Relaxed structures: In0.75Ga0.25As0.875P0.125/In0.75Al0.25As on InP(001)

Each layer is strained to the substrate's lattice, and an alloy is one quasirandom cell.

A superlattice of the two layers (Al5As44Ga5In38P4), relaxed in r2SCAN:
96
Lattice="8.3226 0 0 0 8.3226 0 0 0 36.2855" pbc="T T T"
Ga 4.163 8.32 0.745
In 4.199 4.164 0.783
In 8.318 8.307 0.766
In 8.269 4.177 0.863
As 2.199 8.309 2.208
As 6.12 8.319 2.224
As 2.109 4.172 2.316
P 6.197 4.164 2.336
In 2.147 2.053 3.806
In 6.165 2.095 3.812
In 6.132 6.228 3.811
In 2.187 6.266 3.843
As 8.316 6.248 5.231
As 0.008 2.076 5.273
As 4.141 2.082 5.493
P 4.166 6.239 5.452
In 0.029 4.184 6.809
Ga 4.148 4.23 6.794
In 0.022 8.302 6.798
Ga 4.15 8.253 6.781
As 6.136 4.169 8.214
As 6.142 8.313 8.182
As 2.202 4.264 8.304
As 2.19 8.222 8.275
In 6.173 2.059 9.748
In 2.146 2.069 9.758
Ga 2.15 6.258 9.759
In 6.196 6.261 9.763
As 0.105 6.246 11.134
As 8.316 2.08 11.229
As 4.076 6.328 11.299
As 4.165 1.985 11.399
In 4.179 4.182 12.806
In 8.301 4.194 12.754
In 0.024 8.292 12.764
Ga 4.145 8.294 12.782
As 6.14 8.282 14.213
As 2.066 4.169 14.305
P 6.252 4.188 14.26
As 2.191 8.302 14.258
In 6.212 2.113 15.729
In 2.115 2.071 15.821
In 6.178 6.195 15.809
In 2.151 6.236 15.865
As 8.301 2.063 17.301
As 8.31 6.256 17.311
As 4.189 2.187 17.392
P 4.179 6.13 17.396
Al 4.165 4.21 18.797
In 4.175 8.278 18.786
In 8.31 -0.001 18.884
In 0.002 4.16 18.859
As 2.212 4.184 20.289
As 6.115 4.177 20.281
As 2.119 8.306 20.379
As 6.204 8.315 20.395
In 2.16 2.106 21.88
In 6.163 2.114 21.887
In 2.149 6.221 21.947
In 6.178 6.215 21.917
As 0 2.094 23.331
As 8.307 6.235 23.401
As 4.161 2.086 23.573
As 4.186 6.242 23.618
Al 4.178 0.022 24.941
In 8.293 0.03 24.927
Al 4.178 4.144 24.934
In 8.293 4.137 24.926
As 2.182 0.005 26.347
As 2.176 4.159 26.317
As 6.126 0.104 26.442
As 6.133 4.06 26.414
In 2.133 2.1 27.901
Al 6.183 2.1 27.896
In 2.139 6.225 27.894
In 6.183 6.228 27.892
As 8.22 2.096 29.271
As 4.263 2.183 29.438
As 0.001 6.233 29.369
As 4.16 6.144 29.538
In 4.17 0.029 30.936
In 8.306 0.029 30.87
Al 4.177 4.138 30.936
In 8.3 4.136 30.918
As 2.055 0.024 32.448
As 2.181 4.133 32.369
As 6.133 4.152 32.408
As 6.261 0.006 32.465
In 2.098 2.098 34.018
In 6.22 2.085 34.01
In 2.106 6.222 33.964
In 6.213 6.234 33.991
As 0 6.202 35.51
As 4.165 1.994 35.61
As 8.314 2.118 35.551
As 4.157 6.328 35.592
